Relaxed structures from a DFT study of CH3CH2CH adsorbed on Ni-terminated δ-Ni2Si(100) (axes b < a < c)

They can include metastable forms and reference structures, such as a clean host or a free molecule. Learned potentials proposed many of the starting structures, and made any amorphous part.

A slab (C3H6Ni48Si24), relaxed in rev-vdW-DF2 with the first 32 atoms held:
81
Lattice="10.2355 0 0 -0.551 10.2207 0 0 0 25" pbc="T T F"
Ni 0.311 1.679 6
Ni 7.85 4.234 6
Ni 5.154 6.789 6
Ni 2.457 9.344 6
Ni 4.737 0.949 6.646
Ni 2.041 3.504 6.646
Ni 9.58 6.059 6.646
Ni 6.883 8.614 6.646
Si 9.008 0.055 6.872
Si 6.311 2.61 6.872
Si 3.615 5.165 6.872
Si 0.918 7.72 6.872
Si 2.542 1.332 7.232
Si -0.155 3.887 7.232
Si 7.384 6.443 7.232
Si 4.687 8.998 7.232
Ni 8.507 2.226 7.459
Ni 5.81 4.782 7.459
Ni 3.114 7.337 7.459
Ni 0.417 9.892 7.459
Ni 6.777 0.401 8.104
Ni 4.081 2.956 8.104
Ni 1.384 5.511 8.104
Ni 8.923 8.067 8.104
Ni 0.762 2.154 8.508
Ni 8.3 4.709 8.508
Ni 5.604 7.264 8.508
Ni 2.907 9.819 8.508
Ni 9.268 0.329 9.154
Ni 6.571 2.884 9.154
Ni 3.874 5.439 9.154
Ni 1.178 7.994 9.154
Si 9.839 6.336 9.346
Si 4.985 1.227 9.365
Si 2.305 3.764 9.361
Si 7.146 8.89 9.353
Si 8.735 2.466 9.787
Si 6.039 5.024 9.789
Si 3.344 7.578 9.785
Si 0.645 10.135 9.778
Ni 0.082 4.14 9.92
Ni 7.62 6.693 9.926
Ni 4.928 9.248 9.924
Ni 2.767 1.568 10.004
Ni 7.171 0.852 10.537
Ni 4.5 3.398 10.532
Ni 1.816 5.931 10.534
Ni 9.356 8.525 10.55
Ni 0.354 1.725 11.006
Ni 7.892 4.267 11.04
Ni 5.189 6.835 11.043
Ni 2.496 9.388 11.012
Ni 4.71 0.928 11.612
Ni 2.028 3.473 11.604
Ni 9.549 6.019 11.574
Ni 6.856 8.585 11.585
Ni 8.494 2.184 12.199
Ni 5.795 4.765 12.204
Ni 3.078 7.322 12.203
Si 0.839 7.644 12.202
Si 6.272 2.545 12.285
Si -0.156 3.849 12.257
Si 3.552 5.122 12.287
Si 7.372 6.426 12.261
Si 4.657 8.993 12.259
Ni 0.368 9.851 12.253
Si 8.385 10.189 12.268
Si 2.572 1.352 12.407
Ni 6.753 0.359 12.902
Ni 4.109 2.985 12.897
Ni 1.341 5.486 12.89
Ni 8.882 8.007 12.924
C 1.678 0.58 13.857
H 0.923 1.276 14.261
H 2.524 9.281 14.496
C 1.76 9.95 14.931
H 0.219 8.413 15.076
H 2.845 0.399 15.633
C 0.743 9.132 15.732
H -0.019 9.783 16.187
H 1.236 8.562 16.534

A slab (C3H6Ni48Si24), relaxed in rev-vdW-DF2 with the first 32 atoms held:
81
Lattice="10.2355 0 0 -0.551 10.2207 0 0 0 25" pbc="T T F"
Ni 0.311 1.679 6
Ni 7.85 4.234 6
Ni 5.154 6.789 6
Ni 2.457 9.344 6
Ni 4.737 0.949 6.646
Ni 2.041 3.504 6.646
Ni 9.58 6.059 6.646
Ni 6.883 8.614 6.646
Si 9.008 0.055 6.872
Si 6.311 2.61 6.872
Si 3.615 5.165 6.872
Si 0.918 7.72 6.872
Si 2.542 1.332 7.232
Si -0.155 3.887 7.232
Si 7.384 6.443 7.232
Si 4.687 8.998 7.232
Ni 8.507 2.226 7.459
Ni 5.81 4.782 7.459
Ni 3.114 7.337 7.459
Ni 0.417 9.892 7.459
Ni 6.777 0.401 8.104
Ni 4.081 2.956 8.104
Ni 1.384 5.511 8.104
Ni 8.923 8.067 8.104
Ni 0.762 2.154 8.508
Ni 8.3 4.709 8.508
Ni 5.604 7.264 8.508
Ni 2.907 9.819 8.508
Ni 9.268 0.329 9.154
Ni 6.571 2.884 9.154
Ni 3.874 5.439 9.154
Ni 1.178 7.994 9.154
Si 4.998 1.227 9.351
Si 2.304 3.779 9.351
Si 9.829 6.336 9.354
Si 7.146 8.878 9.36
Si 8.733 2.467 9.788
Si 6.037 5.021 9.783
Si 3.341 7.577 9.787
Si 0.646 10.133 9.79
Ni 2.779 1.583 9.925
Ni 0.084 4.136 9.919
Ni 4.922 9.251 9.919
Ni 7.609 6.68 9.988
Ni 7.204 0.818 10.536
Ni 1.781 5.959 10.535
Ni 9.34 8.508 10.535
Ni 4.518 3.419 10.558
Ni 0.341 1.721 11.042
Ni 7.884 4.281 11.009
Ni 5.198 6.829 11.011
Ni 2.498 9.378 11.044
Ni 4.71 0.916 11.58
Ni 2.001 3.472 11.579
Ni 9.557 6.045 11.593
Ni 6.865 8.588 11.602
Ni 8.463 2.211 12.2
Ni 3.101 7.294 12.2
Ni 0.397 9.874 12.207
Si 8.942 0.01 12.29
Si 2.522 1.312 12.256
Si 6.226 2.536 12.27
Si -0.197 3.884 12.256
Ni 5.763 4.737 12.287
Si 3.537 5.073 12.251
Si 0.879 7.657 12.288
Si 4.684 8.964 12.253
Si 7.41 6.467 12.373
Ni 6.733 0.372 12.901
Ni 4.02 2.897 12.923
Ni 1.353 5.468 12.897
Ni 8.947 8.091 12.904
C 6.679 5.597 13.856
H 7.395 4.881 14.293
H 5.124 6.984 14.422
C 5.854 6.308 14.9
H 7.279 7.893 15.344
H 5.261 5.562 15.461
C 6.729 7.1 15.881
H 7.471 6.449 16.37
H 6.117 7.574 16.663

A slab (C3H6Ni48Si24), relaxed in rev-vdW-DF2 with the first 32 atoms held:
81
Lattice="10.2355 0 0 -0.551 10.2207 0 0 0 25" pbc="T T F"
Ni 0.311 1.679 6
Ni 7.85 4.234 6
Ni 5.154 6.789 6
Ni 2.457 9.344 6
Ni 4.737 0.949 6.646
Ni 2.041 3.504 6.646
Ni 9.58 6.059 6.646
Ni 6.883 8.614 6.646
Si 9.008 0.055 6.872
Si 6.311 2.61 6.872
Si 3.615 5.165 6.872
Si 0.918 7.72 6.872
Si 2.542 1.332 7.232
Si -0.155 3.887 7.232
Si 7.384 6.443 7.232
Si 4.687 8.998 7.232
Ni 8.507 2.226 7.459
Ni 5.81 4.782 7.459
Ni 3.114 7.337 7.459
Ni 0.417 9.892 7.459
Ni 6.777 0.401 8.104
Ni 4.081 2.956 8.104
Ni 1.384 5.511 8.104
Ni 8.923 8.067 8.104
Ni 0.762 2.154 8.508
Ni 8.3 4.709 8.508
Ni 5.604 7.264 8.508
Ni 2.907 9.819 8.508
Ni 9.268 0.329 9.154
Ni 6.571 2.884 9.154
Ni 3.874 5.439 9.154
Ni 1.178 7.994 9.154
Si 5.001 1.224 9.351
Si 2.29 3.781 9.353
Si 9.843 6.323 9.359
Si 7.144 8.893 9.351
Si 8.733 2.466 9.783
Si 6.038 5.022 9.787
Si 3.343 7.578 9.79
Si 0.643 10.132 9.788
Ni 2.781 1.581 9.919
Ni 7.619 6.696 9.919
Ni 4.925 9.248 9.925
Ni 0.071 4.125 9.988
Ni 4.478 3.404 10.535
Ni 1.801 5.953 10.535
Ni 9.35 8.485 10.536
Ni 7.214 0.864 10.557
Ni 0.346 1.725 11.009
Ni 7.894 4.273 11.01
Ni 5.195 6.822 11.045
Ni 2.486 9.387 11.042
Ni 4.698 0.916 11.579
Ni 2.018 3.489 11.592
Ni 9.562 6.032 11.602
Ni 6.855 8.581 11.58
Ni 5.798 4.738 12.201
Ni 3.094 7.318 12.207
Ni 0.372 9.876 12.2
Si 2.5 1.328 12.255
Ni 8.459 2.18 12.285
Si 6.233 2.518 12.251
Si 3.575 5.101 12.288
Si 7.38 6.408 12.253
Si 0.853 7.676 12.288
Si 4.668 8.977 12.256
Si 8.371 10.2 12.27
Si -0.129 3.912 12.372
Ni 6.716 0.342 12.923
Ni 4.05 2.913 12.896
Ni 1.407 5.536 12.903
Ni 8.879 8.037 12.9
C 9.379 3.035 13.854
H 10.096 2.318 14.287
H 7.83 4.424 14.427
C 8.556 3.74 14.901
H -0.251 5.315 15.363
H 7.957 2.992 15.453
C 9.432 4.519 15.891
H -0.066 3.862 16.375
H 8.819 4.988 16.676

A slab (C3H6Ni48Si24), relaxed in rev-vdW-DF2 with the first 32 atoms held:
81
Lattice="10.2355 0 0 -0.551 10.2207 0 0 0 25" pbc="T T F"
Ni 0.311 1.679 6
Ni 7.85 4.234 6
Ni 5.154 6.789 6
Ni 2.457 9.344 6
Ni 4.737 0.949 6.646
Ni 2.041 3.504 6.646
Ni 9.58 6.059 6.646
Ni 6.883 8.614 6.646
Si 9.008 0.055 6.872
Si 6.311 2.61 6.872
Si 3.615 5.165 6.872
Si 0.918 7.72 6.872
Si 2.542 1.332 7.232
Si -0.155 3.887 7.232
Si 7.384 6.443 7.232
Si 4.687 8.998 7.232
Ni 8.507 2.226 7.459
Ni 5.81 4.782 7.459
Ni 3.114 7.337 7.459
Ni 0.417 9.892 7.459
Ni 6.777 0.401 8.104
Ni 4.081 2.956 8.104
Ni 1.384 5.511 8.104
Ni 8.923 8.067 8.104
Ni 0.762 2.154 8.508
Ni 8.3 4.709 8.508
Ni 5.604 7.264 8.508
Ni 2.907 9.819 8.508
Ni 9.268 0.329 9.154
Ni 6.571 2.884 9.154
Ni 3.874 5.439 9.154
Ni 1.178 7.994 9.154
Si 4.989 1.22 9.267
Si 9.839 6.331 9.347
Si 2.299 3.781 9.372
Si 7.149 8.886 9.364
Si 8.739 2.465 9.784
Si 6.04 5.027 9.774
Si 3.336 7.576 9.789
Si 0.646 10.127 9.79
Ni 2.775 1.579 9.917
Ni 0.081 4.131 9.946
Ni 7.618 6.689 9.947
Ni 4.925 9.249 9.896
Ni 4.496 3.396 10.547
Ni 1.801 5.953 10.541
Ni 9.34 8.51 10.542
Ni 7.192 0.85 10.553
Ni 0.372 1.72 11.032
Ni 5.202 6.869 11.019
Ni 7.872 4.248 11.086
Ni 2.499 9.384 11.067
Ni 4.735 0.943 11.468
Ni 2.049 3.452 11.617
Ni 9.559 6.034 11.575
Ni 6.847 8.621 11.612
Ni 8.528 2.169 12.214
Si 6.286 2.579 12.181
Ni 5.752 4.804 12.171
Ni 3.098 7.288 12.223
Si 4.662 8.983 12.21
Ni 0.384 9.865 12.224
Si 2.543 1.297 12.251
Si -0.164 3.874 12.275
Si 3.522 5.061 12.299
Si 7.377 6.429 12.275
Si 0.86 7.649 12.266
Si 8.377 10.176 12.302
Ni 1.337 5.477 12.914
Ni 8.9 8.014 12.913
Ni 6.7 0.421 12.97
Ni 4.124 2.846 12.976
C 5.714 2.067 13.991
H 5.319 1.073 14.321
H 6.567 3.87 14.823
H 8.34 2.125 15.091
C 6.294 2.855 15.16
C 7.505 2.183 15.81
H 5.498 2.988 15.916
H 7.27 1.156 16.129
H 7.845 2.748 16.691

A slab (C3H6Ni48Si24), relaxed in rev-vdW-DF2 with the first 32 atoms held:
81
Lattice="10.2355 0 0 -0.551 10.2207 0 0 0 25" pbc="T T F"
Ni 0.311 1.679 6
Ni 7.85 4.234 6
Ni 5.154 6.789 6
Ni 2.457 9.344 6
Ni 4.737 0.949 6.646
Ni 2.041 3.504 6.646
Ni 9.58 6.059 6.646
Ni 6.883 8.614 6.646
Si 9.008 0.055 6.872
Si 6.311 2.61 6.872
Si 3.615 5.165 6.872
Si 0.918 7.72 6.872
Si 2.542 1.332 7.232
Si -0.155 3.887 7.232
Si 7.384 6.443 7.232
Si 4.687 8.998 7.232
Ni 8.507 2.226 7.459
Ni 5.81 4.782 7.459
Ni 3.114 7.337 7.459
Ni 0.417 9.892 7.459
Ni 6.777 0.401 8.104
Ni 4.081 2.956 8.104
Ni 1.384 5.511 8.104
Ni 8.923 8.067 8.104
Ni 0.762 2.154 8.508
Ni 8.3 4.709 8.508
Ni 5.604 7.264 8.508
Ni 2.907 9.819 8.508
Ni 9.268 0.329 9.154
Ni 6.571 2.884 9.154
Ni 3.874 5.439 9.154
Ni 1.178 7.994 9.154
Si 4.992 1.223 9.324
Si 2.301 3.771 9.342
Si 9.837 6.337 9.338
Si 7.146 8.884 9.346
Si 8.748 2.461 9.789
Si 6.036 5.018 9.79
Si 3.336 7.582 9.793
Si 0.64 10.124 9.784
Ni 0.078 4.142 9.902
Ni 7.613 6.681 9.921
Ni 4.925 9.25 9.913
Ni 2.779 1.577 9.954
Ni 7.201 0.843 10.534
Ni 1.799 5.95 10.533
Ni 9.318 8.491 10.526
Ni 4.489 3.415 10.58
Ni 0.387 1.725 11.046
Ni 7.89 4.252 11.047
Ni 5.185 6.828 11.039
Ni 2.495 9.406 11.061
Ni 4.723 0.97 11.544
Ni 2.055 3.458 11.576
Ni 9.556 6.029 11.563
Ni 6.851 8.586 11.577
Ni 8.528 2.169 12.222
Si 6.323 2.566 12.158
Si -0.146 3.862 12.224
Ni 5.786 4.767 12.232
Si 3.552 5.09 12.22
Si 7.366 6.416 12.248
Ni 3.085 7.309 12.223
Si 4.656 8.998 12.223
Ni 0.34 9.82 12.179
Si 2.45 1.267 12.329
Si 0.846 7.635 12.287
Si 8.365 10.168 12.318
Ni 6.73 0.377 12.885
Ni 1.35 5.466 12.876
Ni 8.877 7.996 12.906
Ni 4.192 2.893 13.007
C 3.277 1.418 13.989
H 3.793 0.498 14.289
H 3.806 3.485 14.616
H 1.286 3.336 14.664
C 3.273 2.51 15.014
C 1.909 2.999 15.506
H 3.922 2.232 15.858
H 1.382 2.177 16.01
H 2.021 3.835 16.211
